Relaxed structures from a DFT study of vanadium on W's site beside an adatom of H in free-standing monolayer 2H-WS2

They can include metastable forms and reference structures, such as a clean host or a free molecule. Learned potentials proposed many of the starting structures, and made any amorphous part.

A slab (HS72VW35), relaxed in HSE06:
109
Lattice="18.9535 0 0 -9.4768 16.4142 0 0 0 19" pbc="T T F"
S 3.163 1.821 7.944
S 6.318 1.822 7.945
S 9.474 1.823 7.944
S 12.63 1.824 7.942
S 15.772 1.837 7.927
S -1.574 4.558 7.939
S 1.581 4.558 7.944
S 4.739 4.559 7.946
S 7.896 4.559 7.946
S 11.054 4.561 7.945
S 14.212 4.565 7.943
S -3.158 7.294 7.946
S 0.001 7.294 7.945
S 3.16 7.294 7.945
S 6.318 7.295 7.946
S 9.476 7.296 7.946
S 12.635 7.298 7.945
S -4.738 10.032 7.946
S -1.579 10.03 7.945
S 1.581 10.03 7.944
S 4.739 10.029 7.944
S 7.898 10.03 7.945
S 11.058 10.031 7.946
S -6.32 12.771 7.945
S -3.159 12.766 7.945
S 0.001 12.766 7.944
S 3.161 12.766 7.943
S 6.32 12.765 7.942
S 9.482 12.764 7.943
S -4.744 15.502 7.945
S -1.581 15.502 7.945
S 1.581 15.502 7.943
S 4.743 15.499 7.936
S 0.03 1.796 7.957
S -7.93 15.521 7.971
S 7.936 15.491 7.957
W 3.153 0 9.504
W 6.316 -0.001 9.503
W 9.477 0 9.502
W 12.641 -0.001 9.5
H 17.394 0.901 9.498
W -1.574 2.747 9.501
W 1.591 2.736 9.503
W 4.74 2.734 9.504
W 7.897 2.735 9.503
W 11.053 2.735 9.502
W 14.203 2.743 9.5
W -3.156 5.467 9.502
W 0.001 5.468 9.503
W 3.159 5.472 9.504
W 6.317 5.471 9.504
W 9.476 5.472 9.503
W 12.634 5.474 9.503
W -4.738 8.207 9.503
W -1.578 8.206 9.503
W 1.581 8.206 9.503
W 4.739 8.207 9.503
W 7.897 8.207 9.504
W 11.056 8.208 9.504
W -6.318 10.945 9.504
W -3.158 10.942 9.503
W 0.001 10.942 9.502
W 3.161 10.942 9.502
W 6.317 10.942 9.502
W 9.479 10.942 9.503
W -7.9 13.684 9.503
W -4.739 13.679 9.504
W -1.578 13.678 9.502
W 1.582 13.678 9.501
W 4.742 13.679 9.5
W 7.903 13.668 9.502
V -9.45 16.399 9.501
W 6.311 16.404 9.499
S 0.027 1.795 11.045
S -7.932 15.522 11.035
S 7.936 15.492 11.044
S 3.162 1.821 11.063
S 6.318 1.822 11.062
S 9.476 1.822 11.06
S 12.631 1.823 11.059
S 15.773 1.836 11.073
S -1.575 4.556 11.065
S 1.58 4.558 11.062
S 4.738 4.559 11.062
S 7.897 4.559 11.062
S 11.055 4.56 11.06
S 14.213 4.563 11.06
S -3.158 7.293 11.06
S 0.001 7.293 11.06
S 3.16 7.295 11.062
S 6.318 7.295 11.062
S 9.477 7.296 11.062
S 12.636 7.297 11.062
S -4.738 10.032 11.061
S -1.578 10.03 11.061
S 1.581 10.031 11.06
S 4.739 10.031 11.061
S 7.897 10.031 11.061
S 11.058 10.032 11.062
S -6.32 12.772 11.062
S -3.158 12.767 11.061
S 0.002 12.766 11.06
S 3.162 12.767 11.058
S 6.32 12.766 11.06
S 9.48 12.765 11.062
S -4.744 15.502 11.062
S -1.579 15.502 11.06
S 1.582 15.502 11.058
S 4.743 15.499 11.063

A slab (HS72VW35), relaxed in HSE06:
109
Lattice="18.9535 0 0 -9.4768 16.4142 0 0 0 19" pbc="T T F"
S 3.146 1.816 7.349
S 6.307 1.818 7.342
S 9.468 1.819 7.341
S 12.627 1.819 7.348
S 15.784 1.827 7.345
S -1.584 4.547 7.346
S 1.57 4.551 7.342
S 4.729 4.553 7.341
S 7.888 4.554 7.341
S 11.047 4.554 7.342
S 14.206 4.556 7.344
S -3.166 7.289 7.34
S -0.008 7.289 7.34
S 3.15 7.289 7.34
S 6.31 7.289 7.341
S 9.468 7.29 7.342
S 12.628 7.29 7.341
S -4.747 10.028 7.34
S -1.588 10.026 7.339
S 1.572 10.026 7.339
S 4.73 10.024 7.342
S 7.889 10.026 7.348
S 11.049 10.025 7.344
S -6.33 12.769 7.347
S -3.168 12.763 7.34
S -0.008 12.762 7.339
S 3.153 12.763 7.345
S 6.31 12.757 7.341
S 9.475 12.755 7.345
S -4.75 15.498 7.343
S -1.589 15.498 7.34
S 1.569 15.498 7.342
S 4.726 15.5 7.341
S 0 1.782 7.381
S -7.933 15.523 7.381
S 7.939 15.526 7.439
V 0.056 0.032 8.92
W 15.743 0.024 8.908
W 1.571 2.735 8.908
W 4.73 2.731 8.902
W 7.888 2.73 8.899
W 11.045 2.732 8.901
W 14.206 2.738 8.906
W 17.367 2.726 8.908
W -0.005 5.467 8.901
W 3.15 5.466 8.9
W 6.308 5.466 8.899
W 9.468 5.466 8.899
W 12.626 5.468 8.9
W 15.788 5.467 8.901
W -1.587 8.202 8.898
W 1.571 8.202 8.898
W 4.729 8.2 8.899
W 7.888 8.199 8.901
W 11.048 8.2 8.9
W 14.208 8.203 8.899
W -3.167 10.938 8.898
W -0.008 10.938 8.897
W 3.15 10.935 8.899
W 6.304 10.935 8.905
W 9.474 10.933 8.906
W 12.629 10.938 8.901
W 7.893 13.621 8.909
W -4.745 13.675 8.901
W -1.588 13.673 8.898
W 1.569 13.674 8.9
W 4.733 13.675 8.904
W 11.044 13.677 8.908
W -6.322 16.406 8.908
W -3.167 16.409 8.9
W -0.01 16.409 8.899
W 3.145 16.406 8.905
S 7.943 15.528 10.316
S 0.004 1.804 10.445
S -7.912 15.515 10.445
S 3.154 1.82 10.463
S 6.31 1.818 10.458
S 9.466 1.819 10.458
S 12.621 1.821 10.461
S 15.781 1.838 10.471
S -1.584 4.556 10.46
S 1.572 4.56 10.462
S 4.73 4.555 10.458
S 7.888 4.554 10.457
S 11.046 4.556 10.458
S 14.205 4.563 10.46
S -3.165 7.292 10.457
S -0.008 7.292 10.457
S 3.149 7.29 10.457
S 6.308 7.288 10.458
S 9.469 7.288 10.458
S 12.629 7.291 10.457
S -4.744 10.026 10.457
S -1.587 10.026 10.455
S 1.57 10.025 10.456
S 4.725 10.02 10.46
S 7.888 10.019 10.461
S 11.054 10.02 10.461
S 6.299 12.75 10.47
S 9.482 12.747 10.472
S -6.323 12.764 10.46
S -3.165 12.761 10.457
S -0.009 12.76 10.456
S 3.148 12.76 10.456
S -4.741 15.495 10.463
S -1.589 15.496 10.457
S 1.563 15.496 10.46
S 4.715 15.494 10.47
H 7.836 15.466 11.661

A slab (HS72VW35, charge -1, net moment 1 μB), relaxed in HSE06:
109
Lattice="18.9535 0 0 -9.4768 16.4142 0 0 0 19" pbc="T T F"
S 4.718 15.507 7.349
S -0.018 1.792 7.407
S 3.155 1.815 7.371
S 6.317 1.821 7.363
S 9.471 1.825 7.363
S 12.62 1.827 7.37
S 15.765 1.856 7.368
S -1.583 4.564 7.364
S 1.574 4.551 7.363
S 4.735 4.557 7.364
S 7.893 4.562 7.363
S 11.05 4.565 7.365
S 14.205 4.574 7.369
S -3.157 7.297 7.363
S 0.002 7.293 7.364
S 3.158 7.293 7.362
S 6.317 7.297 7.363
S 9.474 7.3 7.365
S 12.634 7.302 7.366
S -4.73 10.028 7.363
S -1.573 10.028 7.362
S 1.583 10.03 7.36
S 4.741 10.032 7.363
S 7.899 10.037 7.37
S 11.061 10.033 7.367
S -6.3 12.757 7.367
S -3.147 12.76 7.361
S 0.006 12.763 7.36
S 3.163 12.769 7.366
S 6.322 12.773 7.36
S 9.49 12.768 7.369
S -7.848 15.487 7.363
S -4.713 15.493 7.361
S -1.572 15.497 7.361
S 1.574 15.502 7.361
S 7.947 15.564 7.482
W 9.475 -0.001 8.921
W 15.692 0.057 8.93
W 1.576 2.736 8.924
W 4.738 2.732 8.921
W 7.893 2.736 8.92
W 11.043 2.741 8.923
W 14.194 2.753 8.929
W 17.324 2.757 8.932
W -3.157 5.482 8.925
W 0 5.471 8.923
W 3.155 5.47 8.92
W 6.314 5.473 8.92
W 9.471 5.475 8.922
W 12.626 5.482 8.924
W -4.734 8.209 8.923
W -1.577 8.208 8.921
W 1.581 8.208 8.919
W 4.737 8.208 8.92
W 7.895 8.209 8.923
W 11.055 8.211 8.923
W -6.304 10.936 8.924
W -3.149 10.939 8.921
W 0.006 10.94 8.919
W 3.16 10.941 8.92
W 6.313 10.948 8.924
W 9.486 10.945 8.928
W 7.902 13.636 8.925
W -7.873 13.664 8.93
W -4.717 13.671 8.923
W -1.57 13.673 8.92
W 1.578 13.679 8.92
W 4.741 13.687 8.922
V -9.285 16.39 8.928
W -6.282 16.396 8.927
W -3.144 16.409 8.921
W 3.145 16.406 8.925
S 7.935 15.567 10.323
S -0.004 1.801 10.45
S 3.16 1.819 10.477
S 6.318 1.822 10.479
S 9.468 1.824 10.479
S 12.614 1.827 10.482
S 15.761 1.865 10.495
S -1.581 4.572 10.489
S 1.578 4.556 10.48
S 4.735 4.558 10.476
S 7.891 4.561 10.478
S 11.048 4.565 10.48
S 14.204 4.579 10.483
S -3.156 7.301 10.482
S 0.003 7.296 10.478
S 3.158 7.294 10.477
S 6.314 7.296 10.478
S 9.473 7.298 10.48
S 12.634 7.302 10.481
S -4.727 10.028 10.482
S -1.571 10.029 10.479
S 1.583 10.03 10.478
S 4.736 10.03 10.479
S 7.897 10.032 10.479
S 11.064 10.03 10.483
S -6.294 12.754 10.483
S -3.144 12.759 10.481
S 0.006 12.762 10.479
S 3.16 12.766 10.474
S 6.313 12.768 10.487
S 9.493 12.763 10.487
S -7.837 15.481 10.497
S -4.708 15.492 10.486
S -1.571 15.497 10.48
S 1.569 15.499 10.481
S 4.707 15.499 10.501
H 7.741 15.425 11.651

A slab (HS72VW35, charge +1, net moment 1 μB), relaxed in rev-vdW-DF2:
109
Lattice="19.0394 0 0 -9.5197 16.4886 0 0 0 19" pbc="T T F"
S 3.175 1.833 7.322
S 6.347 1.83 7.315
S 9.518 1.833 7.315
S 12.695 1.834 7.323
S 15.866 1.836 7.321
S -1.58 4.577 7.32
S 1.588 4.574 7.319
S 4.758 4.58 7.316
S 7.935 4.581 7.314
S 11.107 4.578 7.316
S 14.277 4.582 7.318
S -3.171 7.325 7.315
S 0 7.328 7.314
S 3.175 7.329 7.313
S 6.348 7.325 7.315
S 9.519 7.328 7.315
S 12.696 7.33 7.315
S -4.762 10.078 7.315
S -1.584 10.078 7.313
S 1.589 10.074 7.314
S 4.759 10.075 7.317
S 7.936 10.077 7.322
S 11.108 10.073 7.317
S -6.346 12.832 7.32
S -3.172 12.823 7.314
S -0.001 12.826 7.314
S 3.178 12.827 7.32
S 6.345 12.817 7.315
S 9.524 12.82 7.32
S -4.765 15.575 7.319
S -1.585 15.574 7.313
S 1.587 15.572 7.317
S 4.753 15.574 7.315
S 0.006 1.799 7.353
S -7.957 15.593 7.353
S 7.98 15.6 7.416
V 0.072 0.04 8.916
W 3.174 0.004 8.901
W 9.52 0.001 8.892
W 12.687 -0.001 8.899
W 15.813 0.025 8.904
W -1.583 2.749 8.901
W 1.59 2.746 8.901
W 4.765 2.749 8.894
W 11.103 2.747 8.894
W 7.932 2.751 8.891
W 14.282 2.755 8.899
W -3.173 5.494 8.894
W 0.004 5.499 8.894
W 3.174 5.5 8.892
W 6.347 5.493 8.891
W 9.522 5.496 8.891
W 12.691 5.5 8.893
W -4.756 8.245 8.891
W -1.586 8.247 8.89
W 1.588 8.242 8.891
W 4.761 8.242 8.892
W 7.932 8.242 8.893
W 11.108 8.24 8.892
W -6.347 10.994 8.893
W -3.171 10.991 8.89
W 0.003 10.993 8.89
W 3.173 10.991 8.893
W 6.342 10.987 8.898
W 9.528 10.989 8.899
W -7.933 13.743 8.901
W -4.754 13.741 8.894
W -1.588 13.743 8.891
W 1.585 13.74 8.893
W 4.766 13.743 8.898
W 7.93 13.682 8.903
W -3.17 16.487 8.892
S 7.987 15.603 10.322
S 0.01 1.822 10.46
S 3.183 1.838 10.476
S 6.35 1.83 10.469
S 9.515 1.833 10.469
S 12.688 1.837 10.472
S 15.862 1.849 10.482
S -1.581 4.586 10.473
S 1.59 4.583 10.472
S 4.76 4.583 10.469
S 7.935 4.581 10.468
S 11.106 4.58 10.469
S 14.276 4.589 10.472
S -3.171 7.328 10.467
S -0.001 7.332 10.468
S 3.175 7.33 10.469
S 6.347 7.323 10.469
S 9.519 7.327 10.469
S 12.697 7.331 10.469
S -4.759 10.077 10.467
S -1.584 10.078 10.467
S 1.586 10.074 10.467
S 4.754 10.07 10.471
S 7.935 10.069 10.472
S 11.113 10.068 10.471
S -6.339 12.827 10.472
S -3.169 12.821 10.468
S -0.003 12.824 10.467
S 3.172 12.823 10.468
S 6.335 12.808 10.484
S 9.533 12.81 10.483
S -7.935 15.585 10.46
S -4.755 15.573 10.472
S -1.585 15.573 10.469
S 1.579 15.57 10.471
S 4.74 15.568 10.485
H 7.889 15.546 11.687

A slab (HS72VW35), relaxed in rev-vdW-DF2:
109
Lattice="19.0394 0 0 -9.5197 16.4886 0 0 0 19" pbc="T T F"
S 3.171 1.831 7.327
S 6.345 1.832 7.32
S 9.519 1.833 7.319
S 12.693 1.833 7.324
S 15.866 1.841 7.322
S -1.581 4.575 7.324
S 1.587 4.578 7.32
S 4.759 4.579 7.32
S 7.932 4.58 7.319
S 11.106 4.58 7.319
S 14.28 4.582 7.321
S -3.171 7.327 7.318
S 0.001 7.328 7.318
S 3.173 7.327 7.318
S 6.347 7.327 7.319
S 9.52 7.328 7.319
S 12.694 7.329 7.319
S -4.76 10.078 7.318
S -1.586 10.077 7.317
S 1.588 10.077 7.317
S 4.76 10.074 7.319
S 7.934 10.076 7.324
S 11.108 10.076 7.321
S -6.348 12.832 7.324
S -3.173 12.826 7.319
S 0 12.825 7.317
S 3.174 12.825 7.322
S 6.345 12.819 7.316
S 9.527 12.819 7.321
S -4.762 15.574 7.321
S -1.588 15.573 7.318
S 1.585 15.574 7.319
S 4.754 15.574 7.316
S 0.009 1.799 7.357
S -7.957 15.597 7.357
S 7.977 15.598 7.411
V 0.061 0.036 8.915
W 3.18 -0.001 8.903
W 6.347 0 8.895
W 9.518 0.001 8.894
W 15.82 0.028 8.901
W -1.584 2.745 8.902
W 4.761 2.749 8.897
W 7.932 2.748 8.894
W 11.104 2.749 8.896
W 1.589 2.754 8.903
W 14.279 2.755 8.9
W -3.171 5.497 8.896
W 0.004 5.498 8.897
W 3.174 5.497 8.895
W 6.346 5.496 8.894
W 9.519 5.496 8.894
W 12.692 5.498 8.895
W -4.758 8.245 8.894
W -1.585 8.245 8.893
W 1.587 8.245 8.893
W 4.76 8.243 8.894
W 7.933 8.242 8.896
W 11.107 8.243 8.895
W -6.344 10.994 8.896
W -3.172 10.993 8.893
W 0.001 10.993 8.892
W 3.173 10.99 8.894
W 6.341 10.989 8.899
W 9.525 10.988 8.9
W -7.934 13.744 8.902
W -4.756 13.743 8.897
W -1.586 13.741 8.893
W 1.585 13.742 8.894
W 4.762 13.742 8.897
W 7.934 13.686 8.901
W 3.168 16.486 8.899
S 7.984 15.602 10.319
S 0.012 1.82 10.458
S 3.178 1.835 10.476
S 6.348 1.832 10.471
S 9.517 1.832 10.47
S 12.687 1.835 10.473
S 15.862 1.851 10.482
S -1.582 4.582 10.472
S 1.589 4.587 10.476
S 4.761 4.582 10.471
S 7.933 4.58 10.469
S 11.105 4.582 10.47
S 14.278 4.588 10.472
S -3.171 7.33 10.47
S 0.001 7.331 10.47
S 3.173 7.329 10.47
S 6.346 7.326 10.47
S 9.52 7.327 10.47
S 12.695 7.329 10.469
S -4.757 10.077 10.47
S -1.585 10.077 10.468
S 1.586 10.077 10.469
S 4.755 10.071 10.472
S 7.933 10.07 10.472
S 11.113 10.071 10.472
S -6.342 12.827 10.473
S -3.17 12.824 10.47
S 0 12.824 10.469
S 3.171 12.823 10.468
S 6.336 12.813 10.481
S 9.533 12.811 10.482
S -7.937 15.589 10.458
S -4.753 15.571 10.476
S -1.587 15.572 10.47
S 1.579 15.571 10.472
S 4.745 15.569 10.481
H 7.881 15.543 11.684

A slab (HS72VW35, charge -1, net moment 1 μB), relaxed in rev-vdW-DF2:
109
Lattice="19.0394 0 0 -9.5197 16.4886 0 0 0 19" pbc="T T F"
S 0.001 1.825 7.372
S 3.174 1.833 7.361
S 6.352 1.831 7.369
S 9.527 1.832 7.382
S 12.702 1.829 7.399
S 15.867 1.811 7.417
S -1.589 4.57 7.388
S 1.585 4.589 7.364
S 4.762 4.585 7.369
S 7.938 4.583 7.378
S 11.112 4.58 7.389
S 14.284 4.572 7.398
S -3.174 7.325 7.388
S -0.002 7.331 7.378
S 3.174 7.335 7.375
S 6.35 7.335 7.382
S 9.522 7.334 7.389
S 12.694 7.329 7.392
S -4.763 10.077 7.388
S -1.587 10.076 7.382
S 1.589 10.081 7.382
S 4.764 10.084 7.389
S 7.935 10.086 7.399
S 11.102 10.085 7.398
S -6.356 12.828 7.388
S -3.172 12.822 7.379
S 0.005 12.825 7.382
S 3.182 12.83 7.395
S 6.358 12.839 7.415
S 9.502 12.836 7.417
S -7.939 15.577 7.372
S -4.753 15.566 7.364
S -1.581 15.57 7.375
S 1.595 15.572 7.389
S 4.778 15.575 7.415
S 7.964 15.591 7.486
V 0.065 0.038 8.879
W 4.761 2.749 8.938
W 7.934 2.747 8.949
W 1.587 2.756 8.932
W 3.172 5.498 8.944
W 6.346 5.497 8.95
W -6.34 16.485 8.932
W -3.172 16.486 8.944
W -1.582 2.738 8.967
W 11.108 2.747 8.964
W 14.282 2.745 8.981
W -3.167 5.496 8.966
W 0.004 5.497 8.951
W 9.521 5.497 8.959
W 12.696 5.496 8.967
W -4.757 8.246 8.964
W -1.585 8.245 8.958
W 1.586 8.246 8.953
W 4.758 8.245 8.956
W 7.933 8.246 8.964
W 11.108 8.247 8.967
W -6.343 10.998 8.966
W -3.172 10.993 8.958
W 0 10.993 8.957
W 3.172 10.993 8.964
W 6.343 10.991 8.974
W 9.518 10.996 8.981
W -7.94 13.749 8.967
W -4.757 13.744 8.951
W -1.586 13.74 8.953
W 1.586 13.74 8.964
W 4.757 13.739 8.986
W 7.925 13.733 9.02
W 0 16.487 8.956
W 3.17 16.486 8.974
W 6.336 16.485 9.02
S 0.019 1.782 10.482
S 3.171 1.831 10.504
S 6.341 1.832 10.518
S 9.513 1.831 10.531
S 12.686 1.833 10.549
S -1.573 4.576 10.535
S 1.589 4.574 10.521
S 4.757 4.576 10.518
S 7.929 4.578 10.526
S 11.105 4.581 10.537
S 14.284 4.586 10.544
S -3.167 7.33 10.538
S 0.003 7.327 10.529
S 3.171 7.324 10.526
S 6.342 7.323 10.531
S 9.519 7.326 10.537
S 12.696 7.33 10.54
S -4.755 10.081 10.538
S -1.585 10.077 10.532
S 1.583 10.073 10.533
S 4.752 10.067 10.54
S 7.931 10.07 10.549
S 11.113 10.077 10.545
S -6.343 12.839 10.535
S -3.173 12.828 10.529
S -0.005 12.823 10.533
S 3.162 12.818 10.547
S -7.967 15.614 10.482
S -4.764 15.578 10.521
S -1.592 15.573 10.526
S 1.575 15.57 10.54
S 15.875 1.851 10.564
S 6.329 12.803 10.567
S 9.541 12.823 10.564
S 4.733 15.569 10.567
S 7.868 15.535 10.693
H 6.962 15.011 11.639

A slab (HS72VW35, charge -2), relaxed in rev-vdW-DF2:
109
Lattice="19.0394 0 0 -9.5197 16.4886 0 0 0 19" pbc="T T F"
S 15.871 1.843 7.34
S 4.735 15.562 7.326
S 0.004 1.76 7.443
S 3.162 1.825 7.394
S 6.339 1.83 7.382
S 9.513 1.833 7.368
S 12.688 1.835 7.357
S -1.576 4.565 7.383
S 1.579 4.564 7.395
S 4.753 4.58 7.389
S 7.928 4.585 7.381
S 11.104 4.587 7.372
S 14.283 4.588 7.364
S -3.169 7.328 7.38
S 0.002 7.324 7.386
S 3.173 7.328 7.391
S 6.345 7.337 7.391
S 9.518 7.339 7.388
S 12.694 7.335 7.381
S -4.763 10.08 7.387
S -1.586 10.073 7.382
S 1.587 10.072 7.384
S 4.769 10.089 7.396
S 7.935 10.093 7.402
S 11.104 10.088 7.394
S -6.357 12.833 7.397
S -3.178 12.822 7.384
S -0.002 12.818 7.374
S 3.18 12.819 7.378
S 6.375 12.845 7.411
S 9.506 12.853 7.429
S -4.769 15.569 7.383
S -1.593 15.569 7.375
S 1.576 15.567 7.36
S 8 15.579 7.444
S -7.984 15.591 7.451
W 11.104 2.748 8.937
W 14.283 2.749 8.924
W -3.17 5.492 8.949
W 12.697 5.495 8.947
W 1.585 13.739 8.944
W 4.758 13.769 8.945
W 0 16.486 8.943
W 3.169 16.483 8.925
W 6.319 16.474 8.857
W 1.583 2.736 8.976
W 4.756 2.746 8.961
W 7.932 2.747 8.95
W 17.445 2.726 8.953
W -0.004 5.494 8.964
W 3.167 5.494 8.965
W 6.344 5.498 8.96
W 9.52 5.499 8.953
W -4.755 8.243 8.956
W -1.585 8.242 8.958
W 1.584 8.244 8.963
W 11.111 8.248 8.962
W 4.758 8.25 8.965
W 7.933 8.252 8.967
W -6.343 10.996 8.969
W -3.17 10.99 8.958
W 0 10.991 8.956
W 3.168 10.993 8.96
W 6.351 11.005 8.978
W 9.526 10.998 8.977
W -7.926 13.744 8.995
W -4.758 13.74 8.964
W -1.585 13.737 8.951
W 7.951 13.782 9.04
W -6.342 16.483 8.967
W -3.173 16.483 8.955
V 9.516 16.46 9.035
S -0.009 1.802 10.529
S 3.176 1.827 10.544
S 6.35 1.829 10.528
S 9.525 1.831 10.518
S 12.698 1.828 10.498
S 15.86 1.777 10.49
S -1.593 4.56 10.528
S 1.579 4.576 10.542
S 4.758 4.579 10.536
S 7.936 4.578 10.528
S 11.11 4.574 10.52
S 14.284 4.565 10.518
S -3.171 7.319 10.529
S -0.003 7.327 10.539
S 3.171 7.328 10.538
S 6.345 7.33 10.537
S 9.523 7.327 10.533
S 12.699 7.321 10.529
S -4.753 10.072 10.535
S -1.584 10.074 10.533
S 1.582 10.078 10.537
S 4.754 10.084 10.54
S 7.936 10.081 10.55
S 11.115 10.073 10.547
S -3.165 12.823 10.532
S 0.004 12.827 10.525
S 3.176 12.84 10.52
S -7.934 15.587 10.542
S -4.751 15.57 10.542
S -1.581 15.571 10.524
S 1.594 15.574 10.515
S 4.783 15.595 10.506
S -6.33 12.823 10.554
S 6.322 12.836 10.56
S 9.538 12.823 10.58
S 8.098 15.512 10.745
H 9.101 14.969 11.674
